Relaxed structures from a DFT study of C2H2 adsorbed on α-cristobalite SiO2(101) with 4.9 single silanols per nm²

They can include metastable forms and reference structures, such as a clean host or a free molecule. Learned potentials proposed many of the starting structures, and made any amorphous part.

A slab (C2H18O64Si32), relaxed in r2SCAN+rVV10 with the first 40 atoms held:
116
Lattice="12.8567 0 0 -2.0524 12.6918 0 0 0 29" pbc="T T F"
H 7.08 2.814 5
H 3.353 5.987 5
H -0.375 9.16 5
H 8.755 12.333 5
H 1.73 0.184 5.474
H 10.859 3.357 5.474
H 7.132 6.53 5.474
H 3.405 9.703 5.474
O 5.86 1.102 6.332
O 2.133 4.275 6.332
O 11.262 7.448 6.332
O 7.535 10.621 6.332
Si 6.589 2.542 6.355
Si 2.862 5.715 6.355
Si -0.866 8.888 6.355
Si 8.264 12.061 6.355
Si 2.254 0.294 6.843
O 9.267 0.518 6.773
Si 11.383 3.467 6.843
O 5.539 3.691 6.773
Si 7.656 6.64 6.843
O 1.812 6.864 6.773
Si 3.929 9.813 6.843
O 10.941 10.037 6.773
O 0 2.816 6.898
O 9.129 5.989 6.898
O 5.402 9.162 6.898
O 1.675 12.335 6.898
Si 5.232 0.017 7.345
O 2.383 1.84 7.29
Si 1.505 3.19 7.345
O 11.512 5.013 7.29
Si 10.634 6.363 7.345
O 7.785 8.186 7.29
Si 6.907 9.536 7.345
O 4.058 11.358 7.29
O 7.806 2.577 7.414
O 4.078 5.75 7.414
O 0.351 8.923 7.414
O 9.48 12.096 7.414
Si 9.108 1.72 7.852
O 10.408 2.677 7.862
Si 5.378 4.892 7.854
O 6.68 5.848 7.863
Si 1.65 8.066 7.853
O 2.953 9.019 7.865
Si 10.775 11.237 7.85
O -0.774 12.188 7.865
O 5.259 0.628 8.838
O 1.529 3.828 8.826
O 10.667 7.011 8.819
O 6.92 10.176 8.825
O 10.535 10.661 9.339
O 8.933 1.152 9.352
O 5.19 4.331 9.359
O 1.455 7.497 9.354
O 0.107 2.137 10.242
O 9.191 5.344 10.207
Si 4.604 0.403 10.293
Si 0.867 3.567 10.27
Si 9.983 6.756 10.251
O 5.459 8.527 10.253
Si 6.256 9.942 10.271
O 1.718 11.705 10.289
O 3.608 1.637 10.604
O -0.166 4.762 10.609
O 8.962 7.959 10.583
O 5.248 11.151 10.617
Si 9.407 1.377 10.886
Si 5.664 4.541 10.895
Si 1.912 7.698 10.894
Si 11.042 10.839 10.865
O -0.346 10.195 11.022
O 10.876 0.762 11.142
O 7.138 3.937 11.14
O 3.388 7.096 11.143
O 9.527 2.946 11.253
O 5.773 6.109 11.275
O 2.025 9.259 11.297
O -1.675 12.398 11.266
O 5.758 0.407 11.423
Si 12.431 1.102 11.38
O 2.028 3.601 11.397
Si 8.686 4.316 11.362
O 11.136 6.759 11.385
Si 4.932 7.481 11.375
O 7.421 9.942 11.391
Si 1.17 10.631 11.37
Si -0.402 5.894 11.745
Si 8.733 9.067 11.744
O 8.343 0.62 11.828
Si 3.357 2.747 11.754
O 4.615 3.761 11.848
O 0.868 6.892 11.83
O 10.01 10.056 11.838
Si 5.055 12.271 11.782
O -0.184 1.782 12.842
O 8.918 5.026 12.813
O 1.327 11.338 12.825
O 5.116 8.168 12.852
O 8.385 8.32 13.149
H 0.726 1.745 13.17
O 3.011 2.017 13.168
H 9.82 4.972 13.16
O -0.759 5.184 13.167
H 6.024 8.195 13.187
O 4.92 11.57 13.233
H 3.439 1.172 13.346
H -0.371 4.321 13.344
H 8.692 7.411 13.253
H 4.828 10.614 13.254
H 1.492 10.741 13.57
H 3.269 8.537 14.122
C 2.342 8.8 14.586
C 1.296 9.075 15.107
H 0.368 9.299 15.575

A slab (C2H18O64Si32), relaxed in r2SCAN+rVV10 with the first 40 atoms held:
116
Lattice="12.8567 0 0 -2.0524 12.6918 0 0 0 29" pbc="T T F"
H 7.08 2.814 5
H 3.353 5.987 5
H -0.375 9.16 5
H 8.755 12.333 5
H 1.73 0.184 5.474
H 10.859 3.357 5.474
H 7.132 6.53 5.474
H 3.405 9.703 5.474
O 5.86 1.102 6.332
O 2.133 4.275 6.332
O 11.262 7.448 6.332
O 7.535 10.621 6.332
Si 6.589 2.542 6.355
Si 2.862 5.715 6.355
Si -0.866 8.888 6.355
Si 8.264 12.061 6.355
Si 2.254 0.294 6.843
O 9.267 0.518 6.773
Si 11.383 3.467 6.843
O 5.539 3.691 6.773
Si 7.656 6.64 6.843
O 1.812 6.864 6.773
Si 3.929 9.813 6.843
O 10.941 10.037 6.773
O 0 2.816 6.898
O 9.129 5.989 6.898
O 5.402 9.162 6.898
O 1.675 12.335 6.898
Si 5.232 0.017 7.345
O 2.383 1.84 7.29
Si 1.505 3.19 7.345
O 11.512 5.013 7.29
Si 10.634 6.363 7.345
O 7.785 8.186 7.29
Si 6.907 9.536 7.345
O 4.058 11.358 7.29
O 7.806 2.577 7.414
O 4.078 5.75 7.414
O 0.351 8.923 7.414
O 9.48 12.096 7.414
Si 9.101 1.718 7.851
O 10.408 2.669 7.866
Si 5.38 4.893 7.851
O 6.68 5.85 7.862
Si 1.651 8.065 7.854
O 2.953 9.021 7.863
Si 10.779 11.239 7.853
O -0.774 12.192 7.864
O 5.246 0.657 8.825
O 1.532 3.801 8.838
O 10.658 7.001 8.826
O 6.939 10.184 8.819
O 8.861 1.142 9.34
O 5.206 4.325 9.352
O 1.463 7.503 9.358
O 10.585 10.673 9.355
O 9.236 5.311 10.242
O 5.464 8.518 10.209
Si 4.581 0.423 10.271
O 0.045 2.184 10.289
Si 0.877 3.575 10.293
Si 9.997 6.741 10.27
Si 6.256 9.93 10.252
O 1.733 11.7 10.253
O 3.573 1.632 10.618
O -0.12 4.808 10.604
O 8.965 7.936 10.609
O 5.236 11.133 10.584
Si 9.368 1.321 10.866
Si 5.68 4.55 10.885
Si 1.937 7.713 10.895
Si 11.042 10.872 10.896
O 10.836 0.677 11.024
O 7.149 3.935 11.141
O 3.411 7.11 11.14
O -0.338 10.269 11.143
O 9.508 2.88 11.266
O 5.801 6.119 11.252
O 2.046 9.281 11.274
O -1.702 12.432 11.303
O 5.747 0.424 11.391
Si 12.353 1.113 11.373
O 2.031 3.58 11.423
Si 8.703 4.276 11.38
O 11.158 6.773 11.397
Si 4.959 7.489 11.362
O 7.41 9.933 11.386
Si 1.206 10.653 11.374
Si 8.728 9.067 11.746
Si 5.006 12.241 11.745
O 8.335 0.538 11.839
Si 3.38 2.752 11.783
O 4.616 3.794 11.827
Si -0.37 5.919 11.754
O 0.888 6.933 11.847
O 9.998 10.065 11.832
O 12.509 1.823 12.825
O 8.945 4.956 12.842
O 5.19 8.198 12.815
O 1.391 11.34 12.851
O 4.656 11.495 13.15
O 3.247 2.053 13.234
H 9.855 4.919 13.17
O -0.716 5.189 13.168
H 6.092 8.144 13.162
O 8.371 8.356 13.167
H 2.299 11.366 13.187
H 3.157 1.097 13.257
H -0.29 4.342 13.344
H 8.756 7.49 13.341
H 4.969 10.589 13.258
H -0.168 1.231 13.571
H -0.439 11.725 14.115
C -1.342 12.014 14.61
C 10.497 12.319 15.169
H 9.594 12.57 15.673

A slab (C2H18O64Si32), relaxed in r2SCAN+rVV10 with the first 40 atoms held:
116
Lattice="12.8567 0 0 -2.0524 12.6918 0 0 0 29" pbc="T T F"
H 7.08 2.814 5
H 3.353 5.987 5
H -0.375 9.16 5
H 8.755 12.333 5
H 1.73 0.184 5.474
H 10.859 3.357 5.474
H 7.132 6.53 5.474
H 3.405 9.703 5.474
O 5.86 1.102 6.332
O 2.133 4.275 6.332
O 11.262 7.448 6.332
O 7.535 10.621 6.332
Si 6.589 2.542 6.355
Si 2.862 5.715 6.355
Si -0.866 8.888 6.355
Si 8.264 12.061 6.355
Si 2.254 0.294 6.843
O 9.267 0.518 6.773
Si 11.383 3.467 6.843
O 5.539 3.691 6.773
Si 7.656 6.64 6.843
O 1.812 6.864 6.773
Si 3.929 9.813 6.843
O 10.941 10.037 6.773
O 0 2.816 6.898
O 9.129 5.989 6.898
O 5.402 9.162 6.898
O 1.675 12.335 6.898
Si 5.232 0.017 7.345
O 2.383 1.84 7.29
Si 1.505 3.19 7.345
O 11.512 5.013 7.29
Si 10.634 6.363 7.345
O 7.785 8.186 7.29
Si 6.907 9.536 7.345
O 4.058 11.358 7.29
O 7.806 2.577 7.414
O 4.078 5.75 7.414
O 0.351 8.923 7.414
O 9.48 12.096 7.414
Si 1.653 8.067 7.848
Si 9.104 1.718 7.853
O 10.407 2.673 7.864
Si 5.378 4.892 7.854
O 6.679 5.848 7.864
O 2.953 9.023 7.862
Si 10.78 11.237 7.851
O -0.776 12.194 7.863
O 5.263 0.67 8.817
O 1.498 3.818 8.835
O 10.653 6.997 8.828
O 6.928 10.178 8.823
O 8.899 1.139 9.347
O 1.474 7.5 9.35
O 10.597 10.642 9.342
O 5.187 4.323 9.355
Si 4.573 0.432 10.248
O 9.183 5.346 10.249
O 5.476 8.52 10.248
O 1.714 11.72 10.21
O 0.027 2.215 10.308
Si 0.84 3.615 10.294
Si 9.975 6.758 10.268
Si 6.257 9.939 10.265
O 3.564 1.646 10.575
O -0.132 4.858 10.639
O 8.964 7.977 10.591
O 5.235 11.146 10.593
Si 9.375 1.344 10.882
Si 5.66 4.532 10.892
Si 1.949 7.747 10.877
Si 11.064 10.876 10.876
O 10.837 0.713 11.115
O 7.129 3.918 11.138
O -0.319 10.274 11.144
O 3.407 7.119 11.153
O 2.083 9.317 11.23
O -1.677 12.449 11.209
O 9.503 2.911 11.252
O 5.776 6.098 11.269
O 5.722 0.433 11.387
Si 12.374 1.115 11.392
O 2.017 3.612 11.406
Si 8.678 4.29 11.379
O 11.121 6.776 11.407
Si 4.958 7.481 11.388
O 7.417 9.964 11.393
Si 1.224 10.678 11.357
Si 3.341 2.751 11.739
Si 8.74 9.099 11.74
Si 4.995 12.266 11.74
O 8.314 0.573 11.833
O 4.608 3.748 11.839
Si -0.373 5.988 11.78
O 0.874 7.019 11.836
O 10.012 10.095 11.827
O 8.905 4.959 12.848
O 1.464 11.372 12.816
O 12.534 1.692 12.897
O 5.187 8.165 12.851
H 2.377 11.343 13.138
H 3.314 1.072 13.227
H 0.577 1.812 13.221
O 3.035 1.993 13.154
H 9.778 4.838 13.241
O -0.658 5.345 13.239
H 6.091 8.117 13.192
O 8.392 8.378 13.159
O 4.632 11.539 13.153
H 8.81 7.531 13.343
H 5.027 10.677 13.325
H 0.112 5.111 13.777
H 1.968 6.934 14.632
H 2.509 3.648 14.681
C 2.309 4.696 14.684
C 2.125 5.882 14.661

A slab (C2H18O64Si32), relaxed in r2SCAN+rVV10 with the first 40 atoms held:
116
Lattice="12.8567 0 0 -2.0524 12.6918 0 0 0 29" pbc="T T F"
H 7.08 2.814 5
H 3.353 5.987 5
H -0.375 9.16 5
H 8.755 12.333 5
H 1.73 0.184 5.474
H 10.859 3.357 5.474
H 7.132 6.53 5.474
H 3.405 9.703 5.474
O 5.86 1.102 6.332
O 2.133 4.275 6.332
O 11.262 7.448 6.332
O 7.535 10.621 6.332
Si 6.589 2.542 6.355
Si 2.862 5.715 6.355
Si -0.866 8.888 6.355
Si 8.264 12.061 6.355
Si 2.254 0.294 6.843
O 9.267 0.518 6.773
Si 11.383 3.467 6.843
O 5.539 3.691 6.773
Si 7.656 6.64 6.843
O 1.812 6.864 6.773
Si 3.929 9.813 6.843
O 10.941 10.037 6.773
O 0 2.816 6.898
O 9.129 5.989 6.898
O 5.402 9.162 6.898
O 1.675 12.335 6.898
Si 5.232 0.017 7.345
O 2.383 1.84 7.29
Si 1.505 3.19 7.345
O 11.512 5.013 7.29
Si 10.634 6.363 7.345
O 7.785 8.186 7.29
Si 6.907 9.536 7.345
O 4.058 11.358 7.29
O 7.806 2.577 7.414
O 4.078 5.75 7.414
O 0.351 8.923 7.414
O 9.48 12.096 7.414
Si 9.108 1.721 7.849
O 10.408 2.678 7.862
Si 5.378 4.89 7.852
O 6.678 5.848 7.864
Si 1.65 8.066 7.853
O 2.954 9.019 7.865
Si 10.776 11.237 7.85
O -0.774 12.188 7.865
O 5.269 0.631 8.836
O 1.539 3.833 8.823
O 10.671 7.012 8.819
O 6.894 10.171 8.831
O 8.94 1.148 9.347
O 5.19 4.298 9.344
O 10.541 10.666 9.342
O 1.451 7.507 9.358
O 0.13 2.128 10.23
O 9.191 5.349 10.204
Si 4.612 0.387 10.285
Si 0.882 3.562 10.266
Si 9.991 6.756 10.253
O 5.472 8.535 10.309
Si 6.262 9.952 10.3
O 1.752 11.672 10.266
O 3.593 1.603 10.6
O -0.156 4.75 10.608
O 8.979 7.964 10.592
O 5.262 11.161 10.676
Si 9.431 1.381 10.873
Si 5.676 4.509 10.875
Si 1.922 7.681 10.898
Si 11.058 10.84 10.865
O -0.328 10.193 11.009
O 10.897 0.757 11.123
O 7.152 3.906 11.116
O 3.396 7.067 11.121
O 9.56 2.952 11.23
O 5.784 6.079 11.229
Si 8.694 4.308 11.348
O 2.032 9.237 11.336
O -1.651 12.397 11.27
O 5.753 0.404 11.428
Si 12.449 1.1 11.371
O 2.044 3.593 11.392
O 11.148 6.747 11.385
Si 4.94 7.444 11.385
O 7.454 9.959 11.389
Si 1.189 10.617 11.356
Si 3.365 2.725 11.745
Si -0.394 5.878 11.747
O 8.369 0.64 11.825
O 4.633 3.725 11.834
O 0.878 6.875 11.837
Si 8.754 9.074 11.752
O 10.038 10.055 11.845
Si 5.069 12.31 11.815
O -0.175 1.793 12.829
O 8.909 5.007 12.807
O 1.343 11.357 12.8
O 5.09 8.034 12.895
H 0.732 1.758 13.162
O 3.022 1.991 13.16
H 9.808 4.956 13.161
O -0.746 5.16 13.166
H 5.983 8.238 13.202
O 8.407 8.336 13.159
H 3.398 1.112 13.287
H -0.394 4.275 13.311
H 8.699 7.423 13.265
O 4.997 11.714 13.311
H 1.57 10.802 13.56
H 4.213 11.258 13.628
H 3.584 8.812 14.131
C 3.073 9.498 14.779
C 2.552 10.291 15.516
H 2.096 10.98 16.188

A slab (C2H18O64Si32), relaxed in r2SCAN+rVV10 with the first 40 atoms held:
116
Lattice="12.8567 0 0 -2.0524 12.6918 0 0 0 29" pbc="T T F"
H 7.08 2.814 5
H 3.353 5.987 5
H -0.375 9.16 5
H 8.755 12.333 5
H 1.73 0.184 5.474
H 10.859 3.357 5.474
H 7.132 6.53 5.474
H 3.405 9.703 5.474
O 5.86 1.102 6.332
O 2.133 4.275 6.332
O 11.262 7.448 6.332
O 7.535 10.621 6.332
Si 6.589 2.542 6.355
Si 2.862 5.715 6.355
Si -0.866 8.888 6.355
Si 8.264 12.061 6.355
Si 2.254 0.294 6.843
O 9.267 0.518 6.773
Si 11.383 3.467 6.843
O 5.539 3.691 6.773
Si 7.656 6.64 6.843
O 1.812 6.864 6.773
Si 3.929 9.813 6.843
O 10.941 10.037 6.773
O 0 2.816 6.898
O 9.129 5.989 6.898
O 5.402 9.162 6.898
O 1.675 12.335 6.898
Si 5.232 0.017 7.345
O 2.383 1.84 7.29
Si 1.505 3.19 7.345
O 11.512 5.013 7.29
Si 10.634 6.363 7.345
O 7.785 8.186 7.29
Si 6.907 9.536 7.345
O 4.058 11.358 7.29
O 7.806 2.577 7.414
O 4.078 5.75 7.414
O 0.351 8.923 7.414
O 9.48 12.096 7.414
Si 1.645 8.064 7.845
Si 9.107 1.721 7.854
O 10.408 2.676 7.862
Si 5.377 4.892 7.855
O 6.678 5.85 7.863
O 2.955 9.012 7.868
Si 10.784 11.238 7.855
O -0.773 12.195 7.864
O 5.273 0.678 8.814
O 1.546 3.845 8.816
O 10.678 7.021 8.815
O 6.862 10.106 8.856
O 1.38 7.484 9.325
O 8.941 1.16 9.362
O 5.2 4.317 9.355
O 10.622 10.674 9.364
O 0.12 2.162 10.22
O 9.209 5.39 10.234
O 1.883 11.651 10.246
Si 4.636 0.418 10.267
Si 0.888 3.585 10.258
Si 10.026 6.786 10.263
Si 6.32 9.989 10.37
O 3.566 1.581 10.606
O -0.143 4.777 10.601
O 9.029 8.011 10.602
O 5.569 8.589 10.654
O 5.33 11.223 10.68
Si 1.961 7.645 10.822
Si 9.445 1.405 10.885
Si 5.688 4.511 10.89
O 3.434 6.996 10.876
Si -1.695 10.887 10.881
O 10.909 0.774 11.129
O 7.172 3.913 11.106
O -0.216 10.291 11.091
O 9.581 2.978 11.229
O 2.124 9.2 11.235
O 5.792 6.065 11.308
O -1.616 12.451 11.266
O 5.797 0.51 11.386
Si 12.458 1.136 11.369
O 2.054 3.607 11.38
Si 8.707 4.329 11.359
O 11.197 6.789 11.38
O 7.6 10.117 11.357
Si 1.339 10.604 11.365
Si 4.881 7.393 11.512
Si 3.361 2.723 11.741
Si -0.352 5.907 11.745
Si 8.847 9.159 11.724
O 4.651 3.692 11.829
O 0.947 6.871 11.828
Si 5.069 12.37 11.8
O 8.393 0.675 11.869
O 10.164 10.075 11.864
O -0.169 1.835 12.825
O 8.906 5.018 12.825
O 1.568 11.257 12.839
O 8.434 8.458 13.143
H 0.735 1.787 13.167
O 2.988 2.027 13.167
H 9.803 4.977 13.184
O -0.708 5.194 13.165
H 2.479 11.254 13.165
O 4.705 11.725 13.24
H -0.368 4.304 13.308
H 8.621 7.519 13.259
C 4.546 7.761 13.275
H 3.424 1.198 13.387
H 3.678 7.203 13.628
H 6.795 9.074 13.592
H 5.309 11.06 13.614
O 6.06 9.461 14.111
C 4.992 8.627 14.19
H 4.474 8.766 15.136

A slab (C2H18O64Si32), relaxed in r2SCAN+rVV10 with the first 40 atoms held:
116
Lattice="12.8567 0 0 -2.0524 12.6918 0 0 0 29" pbc="T T F"
H 7.08 2.814 5
H 3.353 5.987 5
H -0.375 9.16 5
H 8.755 12.333 5
H 1.73 0.184 5.474
H 10.859 3.357 5.474
H 7.132 6.53 5.474
H 3.405 9.703 5.474
O 5.86 1.102 6.332
O 2.133 4.275 6.332
O 11.262 7.448 6.332
O 7.535 10.621 6.332
Si 6.589 2.542 6.355
Si 2.862 5.715 6.355
Si -0.866 8.888 6.355
Si 8.264 12.061 6.355
Si 2.254 0.294 6.843
O 9.267 0.518 6.773
Si 11.383 3.467 6.843
O 5.539 3.691 6.773
Si 7.656 6.64 6.843
O 1.812 6.864 6.773
Si 3.929 9.813 6.843
O 10.941 10.037 6.773
O 0 2.816 6.898
O 9.129 5.989 6.898
O 5.402 9.162 6.898
O 1.675 12.335 6.898
Si 5.232 0.017 7.345
O 2.383 1.84 7.29
Si 1.505 3.19 7.345
O 11.512 5.013 7.29
Si 10.634 6.363 7.345
O 7.785 8.186 7.29
Si 6.907 9.536 7.345
O 4.058 11.358 7.29
O 7.806 2.577 7.414
O 4.078 5.75 7.414
O 0.351 8.923 7.414
O 9.48 12.096 7.414
Si 10.774 11.237 7.845
Si 9.109 1.719 7.855
O 10.409 2.676 7.864
Si 5.379 4.894 7.854
O 6.68 5.849 7.862
Si 1.65 8.065 7.855
O 2.951 9.023 7.863
O -0.773 12.185 7.868
O 1.546 3.851 8.814
O 10.676 7.018 8.815
O 6.95 10.193 8.815
O 5.187 0.587 8.856
O 10.508 10.656 9.324
O 8.948 1.154 9.364
O 5.212 4.332 9.361
O 1.472 7.489 9.355
O 0.21 2.129 10.244
O 9.251 5.332 10.217
O 5.484 8.56 10.235
Si 0.909 3.589 10.266
Si 10.018 6.757 10.258
Si 6.3 9.957 10.264
Si 4.644 0.468 10.369
O -0.162 4.751 10.604
O 8.986 7.947 10.601
O 5.301 11.181 10.605
O 3.652 1.7 10.681
O 1.842 11.758 10.651
Si 11.09 10.816 10.822
Si 9.487 1.367 10.881
Si 5.716 4.575 10.884
Si 1.96 7.681 10.889
O -0.293 10.167 10.871
O 10.967 0.771 11.091
O 7.181 3.945 11.126
O 3.445 7.083 11.103
O 5.853 6.148 11.23
O -1.603 12.37 11.234
O 9.566 2.931 11.266
O 2.064 9.235 11.308
O 5.925 0.597 11.356
Si 12.523 1.084 11.364
O 2.07 3.682 11.386
Si 8.731 4.308 11.367
O 11.184 6.777 11.38
Si 4.979 7.499 11.358
O 7.471 9.961 11.38
Si 1.153 10.563 11.509
Si -0.367 5.892 11.74
Si 8.778 9.077 11.745
Si 5.119 12.331 11.725
Si 3.393 2.849 11.801
O 0.924 6.861 11.828
O 10.078 10.041 11.827
O 8.489 0.554 11.864
O 4.666 3.843 11.868
O -0.104 1.738 12.837
O 8.958 5.01 12.822
O 5.175 8.186 12.826
O 4.703 11.633 13.145
H 0.808 1.732 13.163
O 3.027 2.204 13.24
H 9.862 4.962 13.166
O -0.741 5.192 13.164
H 6.071 8.146 13.186
O 8.423 8.362 13.164
H 8.755 7.467 13.3
H 4.892 10.695 13.265
C 0.816 10.93 13.273
H -0.314 4.356 13.377
H 3.628 1.535 13.613
H -0.052 10.373 13.624
H 3.065 12.243 13.589
O 2.329 12.631 14.107
C 1.261 11.797 14.187
H 0.743 11.938 15.131
